Relaxed structures: In0.125Ga0.875As0.25Sb0.75/In0.4375Al0.5625As0.5625Sb0.4375 on InAs(001)

Each layer is strained to the substrate's lattice, and an alloy is one quasirandom cell.

A superlattice of the two layers (Al15As21Ga20In13Sb27), relaxed in r2SCAN:
96
Lattice="8.6069 0 0 0 8.6069 0 0 0 36.0545" pbc="T T T"
In 8.597 4.243 0.712
Ga 4.343 4.292 0.719
Ga 4.334 0.001 0.813
Ga 8.579 0.02 0.789
As 2.138 8.56 2.121
As 6.476 0.015 2.229
Sb 2.246 4.364 2.285
Sb 6.392 4.287 2.351
Ga 2.162 6.613 3.664
Ga 6.451 6.583 3.669
In 2.08 2.011 3.788
Ga 6.516 2.026 3.759
Sb 4.317 6.539 5.223
Sb 8.598 6.502 5.201
Sb 4.404 2.091 5.326
As 8.492 2.088 5.285
Ga 8.575 4.215 6.637
Ga 4.315 4.333 6.715
Ga 8.499 0.066 6.76
Ga 4.418 8.596 6.858
Sb 2.152 0.018 8.212
As 6.465 0.005 8.232
Sb 2.129 4.286 8.226
Sb 6.465 4.308 8.252
Ga 6.441 2.024 9.689
Ga 2.161 6.488 9.746
Ga 6.463 6.591 9.67
Ga 2.171 2.12 9.775
Sb 8.59 2.01 11.233
Sb 8.585 6.607 11.207
Sb 4.327 2.107 11.303
Sb 4.343 6.5 11.283
In 8.567 4.324 12.725
Ga 4.363 4.3 12.77
Ga 4.317 0.004 12.935
Ga 8.6 8.593 12.942
As 6.461 0.023 14.348
Sb 2.228 4.384 14.293
As 2.154 8.546 14.273
Sb 6.402 4.287 14.421
Ga 2.19 6.569 15.765
Ga 6.426 6.574 15.768
Ga 6.522 2.043 15.874
In 2.069 2.065 15.858
Sb 8.604 6.555 17.255
As 8.509 2.073 17.384
Sb 4.383 2.159 17.422
Sb 4.315 6.482 17.359
Al 8.56 0.08 18.833
Al 4.335 0.01 18.901
In 8.579 4.272 18.921
Al 4.324 4.319 18.969
Sb 2.145 8.552 20.348
As 6.34 4.287 20.432
As 2.262 4.355 20.367
Sb 6.45 0.017 20.463
Al 2.301 6.348 21.836
Al 6.335 6.325 21.839
Al 6.404 2.28 21.92
In 2.205 2.229 21.966
Sb 0.006 6.396 23.195
As 8.476 2.226 23.269
As 4.33 6.405 23.327
As 4.443 2.192 23.449
Al 4.421 8.582 24.675
In 8.464 0.077 24.782
Al 4.34 4.319 24.796
In 8.577 4.243 24.932
Sb 2.266 0.035 26.205
As 2.297 4.263 26.209
As 6.308 4.376 26.312
As 6.29 8.534 26.303
Al 6.367 6.439 27.68
In 6.312 2.169 27.814
In 2.211 6.351 27.792
In 2.315 2.252 27.896
Sb 8.474 6.465 29.295
Sb 8.598 2.127 29.431
Sb 4.424 6.394 29.475
As 4.337 2.243 29.571
Al 4.335 0.11 30.788
Al 8.562 8.555 30.905
Al 4.35 4.224 31.086
In 8.552 4.342 31.137
Sb 2.202 8.506 32.314
Sb 6.39 0.024 32.442
As 2.277 4.36 32.488
As 6.321 4.248 32.635
Al 2.34 6.383 33.909
Al 6.286 6.388 33.906
In 2.179 2.154 33.975
Al 6.42 2.178 34.046
Sb 0 6.538 35.211
As 8.52 2.032 35.374
As 4.327 6.453 35.434
As 4.383 2.131 35.489
